Relaxed structures: I-42d MgGeAs2(100) on Pmc21 AlGaN2(010) [wurtzite (10-10)]

1 cell of MgGeAs2(100) on 4 of AlGaN2(010), with [010] along [10-1]; the film is strained by +2.1% and −4.8% in the plane and +1.5% along its normal. The learned potential PET-MAD placed the film on the substrate, for up to three pairs of terminations. DFT then relaxed up to 6 Å on each side of the interface, with the rest of the substrate held and the rest of the film rigid, and the same atoms of each slab alone.

The interface (32 Al, 32 As, 32 Ga, 16 Ge, 16 Mg and 64 N atoms), relaxed in r2SCAN+rVV10:
192
Lattice="3.1415 5.0877 0 -9.4244 5.0877 0 0 0 60.48" pbc="T T F"
N -3.141 1.965 7.817
N 0 1.965 7.817
N -6.283 7.053 7.817
N -3.141 7.053 7.817
Ga 0 0.17 8.03
Ga -6.283 5.258 8.03
Ga -3.142 5.258 8.03
Ga 0 5.258 8.03
Al -1.57 2.531 8.579
Al -7.852 7.619 8.579
Al -4.711 7.619 8.579
Al -1.57 7.619 8.579
N -7.853 4.422 8.685
N -4.712 4.422 8.685
N -1.57 4.422 8.685
N 1.571 4.422 8.685
N -1.571 1.895 10.421
N -7.854 6.983 10.421
N -4.713 6.983 10.421
N -1.571 6.983 10.421
Al -7.854 5.1 10.505
Al -4.712 5.1 10.505
Al -1.571 5.1 10.505
Al 1.571 5.1 10.505
Ga -3.142 2.53 11.348
Ga 0 2.53 11.348
N -6.283 4.499 11.33
N -3.142 4.499 11.33
N 0 4.499 11.33
Ga -6.283 7.618 11.348
Ga -3.142 7.618 11.348
N -6.283 9.587 11.33
Ga 0 0.002 13.188
N -3.142 1.963 13.217
N 0 1.963 13.217
Ga -6.283 5.09 13.188
Ga -3.142 5.09 13.188
Ga 0 5.09 13.188
N -6.283 7.051 13.217
N -3.142 7.051 13.217
Al -4.712 2.544 14.089
Al -1.571 2.544 14.089
Al 1.571 2.544 14.089
N -7.854 4.433 14.126
N -4.712 4.433 14.126
N -1.571 4.433 14.126
N 1.571 4.433 14.126
Al -4.712 7.632 14.089
N -1.571 1.889 15.854
Al -7.854 5.088 15.892
Al -4.712 5.088 15.892
Al -1.571 5.088 15.892
Al 1.571 5.088 15.892
N -7.854 6.977 15.854
N -4.712 6.976 15.854
N -1.571 6.976 15.854
Ga -3.142 2.546 16.793
Ga 0 2.546 16.793
N -6.283 4.507 16.764
N -3.142 4.507 16.764
N 0 4.507 16.764
Ga -6.283 7.634 16.793
Ga -3.141 7.634 16.793
N -6.283 9.595 16.764
Ga 0 0.002 18.623
Ga -6.283 5.09 18.623
Ga -3.142 5.09 18.623
Ga 0 5.09 18.623
N -3.142 1.963 18.652
N 0 1.963 18.652
N -6.283 7.051 18.652
N -3.142 7.051 18.652
Al -4.712 2.544 19.524
Al -1.571 2.544 19.524
Al 1.571 2.544 19.524
Al -4.712 7.632 19.524
N -7.854 4.433 19.561
N -4.712 4.433 19.561
N -1.571 4.433 19.561
N 1.571 4.433 19.561
N -1.571 1.889 21.289
Al -7.854 5.088 21.327
Al -4.712 5.088 21.327
Al -1.571 5.088 21.327
Al 1.571 5.088 21.327
N -7.854 6.977 21.289
N -4.712 6.976 21.289
N -1.571 6.976 21.289
Ga -3.142 2.546 22.228
Ga 0 2.546 22.228
N -6.283 4.507 22.199
N -3.142 4.507 22.199
N 0 4.507 22.199
Ga -6.283 7.634 22.228
Ga -3.141 7.634 22.228
N -6.283 9.595 22.199
Ga -6.279 5.102 24.041
Ga -0.001 0.002 24.07
N -3.144 1.956 24.081
N 0.006 1.961 24.084
Ga -3.123 5.077 24.062
Ga -0.017 5.081 24.071
N -3.143 7.036 24.071
N -6.272 7.061 24.076
Al -1.562 2.542 24.937
N -4.707 4.415 24.944
Al -1.588 7.609 24.935
Al -4.699 7.664 24.935
N 1.555 4.435 24.991
N -7.839 4.461 24.987
Al -7.843 7.637 24.953
N -1.573 4.431 25.06
N -1.61 1.863 26.706
Al -4.715 5.121 26.677
N -1.581 6.919 26.735
N -7.804 7.012 26.718
N -4.675 7.009 26.683
Al 1.492 5.042 26.777
Al -7.76 5.119 26.781
Al -1.588 5.032 26.925
Ga -3.166 2.66 27.386
N -6.264 9.66 27.538
N -6.201 4.523 27.616
Ga -6.236 7.682 27.65
Ga 0.011 2.464 27.704
N -3.251 4.487 27.693
Ga -3.133 7.687 27.664
N -0.005 4.42 27.79
As -0.182 0.495 29.205
Mg -4.929 4.694 29.343
Mg 0.246 4.659 29.914
As -5.799 7.318 29.975
Ge -3.285 7.173 30.117
Ge -7.593 5.755 30.521
As -2.72 4.998 31.094
As -2.773 1.649 31.606
As 1.041 2.672 31.639
As -6.752 3.879 31.791
Mg -6.047 8.291 32.862
Ge -0.777 1.906 32.982
Mg -4.596 4.582 33.024
Ge -1.322 5.755 32.992
As -1.012 3.83 34.355
As -0.126 0.133 34.51
As -1.891 7.531 34.508
As -5.72 6.375 34.667
Mg -2.977 3.185 35.957
Mg 0.956 4.478 35.954
Ge -7.677 5.748 35.981
Ge -3.76 7.002 35.98
As -4.153 8.918 37.371
As 1.25 2.443 37.523
As -3.268 5.221 37.526
As 0.563 6.375 37.683
Ge -0.619 1.914 38.996
Mg -5.327 4.478 38.97
Ge -1.395 5.748 38.997
Mg -6.118 8.273 38.973
As -1.012 3.83 40.386
As -0.126 0.133 40.542
As -1.891 7.531 40.539
As -5.72 6.375 40.699
Mg -2.977 3.185 41.989
Mg 0.956 4.478 41.986
Ge -7.677 5.748 42.013
Ge -3.76 7.002 42.012
As -4.153 8.918 43.403
As 1.25 2.443 43.555
As -3.268 5.221 43.558
As 0.563 6.375 43.715
Ge -0.619 1.914 45.028
Mg -5.327 4.478 45.002
Ge -1.395 5.748 45.029
Mg -6.118 8.273 45.005
As -1.012 3.83 46.419
As -0.126 0.133 46.574
As -1.891 7.531 46.571
As -5.72 6.375 46.73
Mg 0.981 4.292 47.906
Ge -3.767 6.989 48.047
Mg -2.972 3.234 48.068
Ge -7.657 5.779 48.081
As 0.539 6.178 49.513
As -4.16 8.917 49.481
As 1.096 2.377 49.685
As -3.24 5.338 49.703
Mg -6.534 9.077 50.589
Mg -5.039 3.921 50.834
Ge -0.758 1.46 51.092
Ge -1.206 5.602 51.108
As -1.601 3.309 52.501
As -3.953 2.493 52.706

The strained slab of I-42d MgGeAs2(100) alone (32 As, 16 Ge and 16 Mg atoms), relaxed in r2SCAN+rVV10:
64
Lattice="3.1415 5.0877 0 -9.4244 5.0877 0 0 0 38.4" pbc="T T F"
As -5.887 9.556 7.065
As -5.515 7.114 7.253
Ge -3.352 7.297 8.533
Ge -7.425 5.71 8.629
Mg 1.599 4.575 8.772
Mg -4.017 3.128 8.998
As -3.201 5.345 10.027
As 1.233 2.433 10.08
As -7.003 3.915 10.189
As 0.569 6.439 10.254
Ge -0.589 1.97 11.611
Ge -1.368 5.73 11.596
Mg -6.028 8.29 11.55
Mg -5.076 4.593 11.699
As -0.974 3.857 13.011
As -0.089 0.16 13.167
As -1.853 7.558 13.164
As -5.683 6.402 13.323
Mg -2.939 3.212 14.614
Mg 0.994 4.505 14.611
Ge -7.64 5.775 14.637
Ge -3.723 7.029 14.636
As -4.115 8.945 16.027
As 1.288 2.471 16.18
As -3.23 5.248 16.183
As 0.6 6.402 16.339
Mg -5.289 4.505 17.627
Mg -6.081 8.3 17.63
Ge -0.581 1.942 17.652
Ge -1.357 5.775 17.653
As -0.974 3.857 19.043
As -0.089 0.16 19.199
As -1.853 7.558 19.196
As -5.683 6.402 19.355
Mg -2.939 3.212 20.646
Mg 0.994 4.505 20.643
Ge -7.64 5.775 20.669
Ge -3.723 7.029 20.668
As -4.115 8.945 22.059
As 1.288 2.471 22.212
As -3.23 5.248 22.215
As 0.6 6.402 22.371
Ge -0.581 1.942 23.684
Mg -5.289 4.505 23.659
Ge -1.357 5.775 23.685
Mg -6.081 8.3 23.662
As -0.974 3.857 25.075
As -0.089 0.16 25.231
As -1.853 7.558 25.228
As -5.683 6.402 25.387
Mg 1.019 4.319 26.562
Mg -2.934 3.262 26.724
Ge -7.62 5.806 26.738
Ge -3.729 7.017 26.704
As -4.123 8.945 28.137
As 0.577 6.205 28.169
As 1.133 2.404 28.342
As -3.202 5.365 28.359
Mg -6.497 9.104 29.246
Mg -5.001 3.948 29.49
Ge -0.72 1.488 29.749
Ge -1.169 5.63 29.764
As -1.564 3.337 31.158
As -3.915 2.52 31.362

The interface (32 Al, 32 As, 32 Ga, 16 Ge, 16 Mg and 64 N atoms), relaxed in r2SCAN+rVV10:
192
Lattice="3.1415 5.0877 0 -9.4244 5.0877 0 0 0 60.48" pbc="T T F"
N -3.141 1.965 7.8
N 0 1.965 7.8
N -6.283 7.053 7.8
N -3.141 7.053 7.8
Ga 0 0.17 8.013
Ga -6.283 5.258 8.013
Ga -3.142 5.258 8.013
Ga 0 5.258 8.013
Al -1.57 2.531 8.562
Al -7.852 7.619 8.562
Al -4.711 7.619 8.562
Al -1.57 7.619 8.562
N -7.853 4.422 8.668
N -4.712 4.422 8.668
N -1.57 4.422 8.668
N 1.571 4.422 8.668
N -1.571 1.895 10.404
N -7.854 6.983 10.404
N -4.713 6.983 10.404
N -1.571 6.983 10.404
Al -7.854 5.1 10.488
Al -4.712 5.1 10.488
Al -1.571 5.1 10.488
Al 1.571 5.1 10.488
Ga -3.142 2.53 11.332
Ga 0 2.53 11.332
N -6.283 4.499 11.313
N -3.142 4.499 11.313
N 0 4.499 11.313
Ga -6.283 7.618 11.332
Ga -3.142 7.618 11.332
N -6.283 9.587 11.313
Ga 0 0.002 13.171
N -3.142 1.963 13.2
N 0 1.963 13.2
Ga -6.283 5.09 13.171
Ga -3.142 5.09 13.171
Ga 0 5.09 13.171
N -6.283 7.051 13.2
N -3.142 7.051 13.2
Al -4.712 2.544 14.072
Al -1.571 2.544 14.072
Al 1.571 2.544 14.072
N -7.854 4.433 14.11
N -4.712 4.433 14.11
N -1.571 4.433 14.11
N 1.571 4.433 14.11
Al -4.712 7.632 14.072
N -1.571 1.889 15.837
N -7.854 6.977 15.837
N -4.712 6.976 15.837
N -1.571 6.976 15.837
Al -7.854 5.088 15.875
Al -4.712 5.088 15.875
Al -1.571 5.088 15.875
Al 1.571 5.088 15.875
N -6.283 4.507 16.747
N -3.142 4.507 16.747
N 0 4.507 16.747
N -6.283 9.595 16.747
Ga -3.142 2.546 16.776
Ga 0 2.546 16.776
Ga -6.283 7.634 16.776
Ga -3.141 7.634 16.776
Ga 0 0.002 18.606
N -3.142 1.963 18.635
N 0 1.963 18.635
Ga -6.283 5.09 18.606
Ga -3.142 5.09 18.606
Ga 0 5.09 18.606
N -6.283 7.051 18.635
N -3.142 7.051 18.635
Al -4.712 2.544 19.507
Al -1.571 2.544 19.507
Al 1.571 2.544 19.507
N -7.854 4.433 19.545
N -4.712 4.433 19.545
N -1.571 4.433 19.545
N 1.571 4.433 19.545
Al -4.712 7.632 19.507
N -1.571 1.889 21.273
Al -7.854 5.088 21.31
Al -4.712 5.088 21.31
Al -1.571 5.088 21.31
Al 1.571 5.088 21.31
N -7.854 6.977 21.273
N -4.712 6.976 21.273
N -1.571 6.976 21.273
Ga -3.142 2.546 22.211
Ga 0 2.546 22.211
N -6.283 4.507 22.182
N -3.142 4.507 22.182
N 0 4.507 22.182
Ga -6.283 7.634 22.211
Ga -3.141 7.634 22.211
N -6.283 9.595 22.182
Ga -6.288 5.089 24.05
Ga -3.153 5.094 24.023
Ga 0.011 5.095 24.029
Ga 3.13 5.083 24.046
N -3.139 1.967 24.082
N 0.003 1.954 24.057
N -6.273 7.046 24.062
N -3.126 7.053 24.07
Al -1.553 2.54 24.936
Al 1.574 2.549 24.911
Al -4.708 2.573 24.945
N -1.577 4.435 24.911
Al -4.699 7.625 24.929
N -7.862 4.421 24.971
N 1.559 4.437 24.992
N -4.711 4.453 24.997
Al -1.581 5.117 26.638
N -1.521 1.868 26.719
Al -7.923 5.058 26.741
N -7.849 6.947 26.653
N -4.663 6.971 26.705
Al -4.652 5.075 26.795
Al 1.514 5.063 26.81
N -1.561 7.021 26.75
Ga -3.082 2.583 27.587
Ga 0.062 2.606 27.623
N -6.305 4.516 27.622
N -3.062 4.497 27.621
N -0.118 4.538 27.604
Ga -6.271 7.622 27.564
N -6.323 9.538 27.649
Ga -3.142 7.638 27.717
Mg -1.607 4.504 29.198
Ge -6.415 5.601 29.243
Mg 2.784 4.751 29.689
As 1.115 2.442 29.857
As -2.364 1.833 30.096
As -3.441 6.883 30.093
As -7.441 4.021 30.945
Ge -1.281 6.657 31.416
Ge -0.524 2.613 31.62
Mg -5.217 5.362 31.802
As -0.918 4.679 32.801
As 0.067 0.703 32.988
As -4.779 3.193 33.137
As -5.676 7.469 33.181
Mg -2.809 3.949 34.488
Mg 1.123 5.242 34.491
Ge -7.517 6.512 34.513
Ge -3.6 7.766 34.514
As -7.125 4.597 35.904
As 1.414 3.206 36.06
As -3.104 5.983 36.057
As -2.416 2.051 36.216
Ge -0.459 2.678 37.53
Mg -5.159 5.242 37.507
Ge -1.234 6.512 37.529
Mg -5.951 9.037 37.504
As -0.842 4.597 38.92
As 0.038 0.895 39.073
As -4.869 3.206 39.076
As -5.557 7.139 39.232
Mg -2.809 3.949 40.52
Mg 1.123 5.242 40.523
Ge -7.517 6.512 40.545
Ge -3.6 7.766 40.546
As -7.125 4.597 41.936
As 1.414 3.206 42.092
As -3.104 5.983 42.089
As -2.416 2.051 42.248
Mg -5.159 5.242 43.539
Mg -5.951 9.037 43.536
Ge -0.459 2.678 43.562
Ge -1.234 6.512 43.561
As -0.842 4.597 44.952
As 0.038 0.895 45.105
As -4.869 3.206 45.108
As -5.557 7.139 45.264
Mg -2.809 3.949 46.552
Mg 1.123 5.242 46.555
Ge -7.517 6.512 46.577
Ge -3.6 7.766 46.578
As -7.074 4.612 47.986
As -3.193 5.939 48.037
As 1.461 3.242 48.187
As -2.439 2.032 48.318
Ge -1.389 6.549 49.476
Ge -0.437 2.66 49.682
Mg -5.159 5.38 49.685
Mg -5.833 9.151 49.682
Mg 1.1 5.58 50.871
As -1.235 4.645 51.02
As -5.394 3.071 51.123
As 0.348 1.048 51.286
As -4.601 7.386 51.344
Ge -2.908 6.314 52.691

The strained slab of I-42d MgGeAs2(100) alone (32 As, 16 Ge and 16 Mg atoms), relaxed in r2SCAN+rVV10:
64
Lattice="3.1415 5.0877 0 -9.4244 5.0877 0 0 0 38.4" pbc="T T F"
Ge 0.453 1.2 7.108
Mg -2.604 4.054 8.211
As -7.314 5.417 8.579
As -3.138 6.447 8.569
As 1.447 2.73 8.795
As -2.263 1.649 8.872
Mg -5.036 5.385 10.13
Mg -5.859 9.073 10.093
Ge -1.307 6.477 10.166
Ge -0.497 2.597 10.332
As -0.86 4.594 11.617
As -4.878 3.252 11.691
As 0.041 0.816 11.818
As -5.566 7.184 11.902
Mg -2.817 3.969 13.2
Mg 1.115 5.262 13.203
Ge -7.525 6.532 13.226
Ge -3.608 7.787 13.227
As -7.133 4.617 14.617
As 1.406 3.226 14.772
As -3.112 6.004 14.769
As -2.424 2.072 14.928
Ge -0.467 2.699 16.243
Mg -5.168 5.262 16.219
Ge -1.242 6.532 16.242
Mg -5.959 9.057 16.216
As -0.85 4.617 17.632
As 0.03 0.916 17.785
As -4.877 3.226 17.788
As -5.565 7.16 17.944
Mg -2.817 3.969 19.232
Mg 1.115 5.262 19.235
Ge -7.525 6.532 19.258
Ge -3.608 7.787 19.259
As -7.133 4.617 20.648
As 1.406 3.226 20.804
As -3.112 6.004 20.801
As -2.424 2.072 20.96
Mg -5.959 9.057 22.248
Ge -0.467 2.699 22.275
Mg -5.168 5.262 22.251
Ge -1.242 6.532 22.274
As -0.85 4.617 23.664
As 0.03 0.916 23.817
As -4.877 3.226 23.82
As -5.565 7.16 23.976
Mg -2.817 3.969 25.264
Mg 1.115 5.262 25.267
Ge -7.525 6.532 25.29
Ge -3.608 7.787 25.291
As -7.082 4.633 26.698
As -3.201 5.96 26.75
As 1.453 3.263 26.899
As -2.447 2.053 27.03
Ge -1.397 6.569 28.189
Ge -0.445 2.68 28.395
Mg -5.167 5.401 28.398
Mg -5.841 9.171 28.394
Mg 1.092 5.6 29.584
As -1.243 4.665 29.733
As -5.402 3.091 29.835
As 0.34 1.068 29.998
As -4.609 7.406 30.056
Ge -2.916 6.335 31.404
